Relaxed crystal structures

RbSc(SeO3)2 (P63mc), relaxed in r2SCAN:
{"group": "P6_3mc", "cell": {"a": 5.622, "c": 12.263}, "sites": [["Rb", "2b", "1/3", "2/3", 0], ["Sc", "2b", "1/3", "2/3", 0.3092], ["Se", "2a", 0, 0, 0.3441], ["Se", "2b", "1/3", "2/3", 0.6527], ["O", "6c", 0.1559, 0.8441, 0.4084], ["O", "6c", 0.4904, 0.5096, 0.7119]]}

RbSc(SeO3)2 (R-3m), relaxed in r2SCAN:
{"group": "R-3m", "cell": {"a": 5.642, "c": 18.007}, "sites": [["Sc", "3a", 0, 0, 0], ["Rb", "3b", 0, 0, 0.5], ["Se", "6c", 0, 0, 0.2284], ["O", "18h", 0.8252, 0.1748, 0.0675]]}

RbSc(SeO3)2 (R-3), relaxed in r2SCAN:
{"group": "R-3", "cell": {"a": 5.46, "c": 19.099}, "sites": [["Sc", "3a", 0, 0, 0], ["Rb", "3b", 0, 0, 0.5], ["Se", "6c", 0, 0, 0.2358], ["O", "18f", 0.7385, 0.0905, 0.0631]]}

Cd2ScSbO6 (R3), relaxed in r2SCAN:
{"group": "R3", "cell": {"a": 5.494, "c": 13.991}, "sites": [["Cd", "3a", 0, 0, 0], ["Cd", "3a", 0, 0, 0.4973], ["Sc", "3a", 0, 0, 0.23], ["Sb", "3a", 0, 0, 0.7271], ["O", "9b", 0.0025, 0.3987, 0.4691], ["O", "9b", 0.0735, 0.7191, 0.3065]]}
